Relaxed crystal structures

Ni3Al (Pm-3m), relaxed in PBEsol:
{"group": "Pm-3m", "cell": {"a": 3.519}, "sites": [["Al", "1a", 0, 0, 0], ["Ni", "3c", 0, 0.5, 0.5]]}

Ir7Al (P4/mmm), relaxed in r2SCAN:
{"group": "P4/mmm", "cell": {"a": 2.735, "c": 15.066}, "sites": [["Al", "1a", 0, 0, 0], ["Ir", "2h", 0.5, 0.5, 0.1193], ["Ir", "2g", 0, 0, 0.2469], ["Ir", "2h", 0.5, 0.5, 0.3723], ["Ir", "1b", 0, 0, 0.5]]}

Ir7Al (P4/mmm), relaxed in r2SCAN:
{"group": "P4/mmm", "cell": {"a": 3.83, "c": 7.711}, "sites": [["Al", "1a", 0, 0, 0], ["Ir", "1c", 0.5, 0.5, 0], ["Ir", "4i", 0, 0.5, 0.2532], ["Ir", "1b", 0, 0, 0.5], ["Ir", "1d", 0.5, 0.5, 0.5]]}

CoIr6Al (Fm-3m), relaxed in r2SCAN:
{"group": "Fm-3m", "cell": {"a": 7.611}, "sites": [["Al", "4a", 0, 0, 0], ["Co", "4b", 0.5, 0.5, 0.5], ["Ir", "24d", 0, 0.25, 0.25]]}

Ir7Al (Fm-3m), relaxed in PBEsol:
{"group": "Fm-3m", "cell": {"a": 7.646}, "sites": [["Al", "4a", 0, 0, 0], ["Ir", "4b", 0.5, 0.5, 0.5], ["Ir", "24d", 0, 0.25, 0.25]]}

RhIr6Al (Fm-3m), relaxed in r2SCAN:
{"group": "Fm-3m", "cell": {"a": 7.66}, "sites": [["Al", "4a", 0, 0, 0], ["Rh", "4b", 0.5, 0.5, 0.5], ["Ir", "24d", 0, 0.25, 0.25]]}

Ir7Al (Cmmm), relaxed in r2SCAN:
{"group": "Cmmm", "cell": {"a": 7.668, "b": 5.421, "c": 5.434}, "sites": [["Al", "2a", 0, 0, 0], ["Ir", "2b", 0.5, 0, 0], ["Ir", "2c", 0.5, 0, 0.5], ["Ir", "2d", 0, 0, 0.5], ["Ir", "8m", 0.25, 0.25, 0.2508]]}

Ni2Pt4Al2H (Pm), relaxed in r2SCAN:
{"group": "Pm", "cell": {"a": 4.497, "b": 5.596, "c": 4.499, "beta": 100.44}, "sites": [["Ni", "1a", 0.2733, 0, 0.2733], ["Ni", "1b", 0.6965, 0.5, 0.6746], ["Al", "1a", 0.7163, 0, 0.6697], ["Al", "1b", 0.2687, 0.5, 0.2503], ["Pt", "2c", 0.2017, 0.2577, 0.7445], ["Pt", "2c", 0.7686, 0.2526, 0.1821], ["H", "1a", 0.3603, 0, -0.0507]]}

CoPt4CuAl2 (Amm2), relaxed in r2SCAN:
{"group": "Amm2", "cell": {"a": 5.602, "b": 6.988, "c": 5.633}, "sites": [["Co", "2a", 0, 0, 0.275], ["Al", "2a", 0, 0, 0.7453], ["Cu", "2b", 0.5, 0, 0.7412], ["Al", "2b", 0.5, 0, 0.2713], ["Pt", "8f", 0.2492, 0.2377, 0.0077]]}

CoPt4CuAl2 (Amm2), relaxed in PBEsol:
{"group": "Amm2", "cell": {"a": 5.539, "b": 6.966, "c": 5.613}, "sites": [["Co", "2a", 0, 0, 0.275], ["Al", "2a", 0, 0, 0.7311], ["Cu", "2b", 0.5, 0, 0.7297], ["Al", "2b", 0.5, 0, 0.2712], ["Pt", "8f", 0.2478, 0.2326, 0.0018]]}

CoPt4CuAl2 (P4/mmm), relaxed in r2SCAN:
{"group": "P4/mmm", "cell": {"a": 3.943, "c": 7.091}, "sites": [["Al", "1a", 0, 0, 0], ["Al", "1b", 0, 0, 0.5], ["Co", "1c", 0.5, 0.5, 0], ["Cu", "1d", 0.5, 0.5, 0.5], ["Pt", "4i", 0, 0.5, 0.2505]]}

CoPt4CuAl2 (I4/mmm), relaxed in r2SCAN:
{"group": "I4/mmm", "cell": {"a": 5.582, "c": 7.076}, "sites": [["Co", "2a", 0, 0, 0], ["Cu", "2b", 0, 0, 0.5], ["Al", "4c", 0, 0.5, 0], ["Pt", "8f", 0.25, 0.25, 0.25]]}
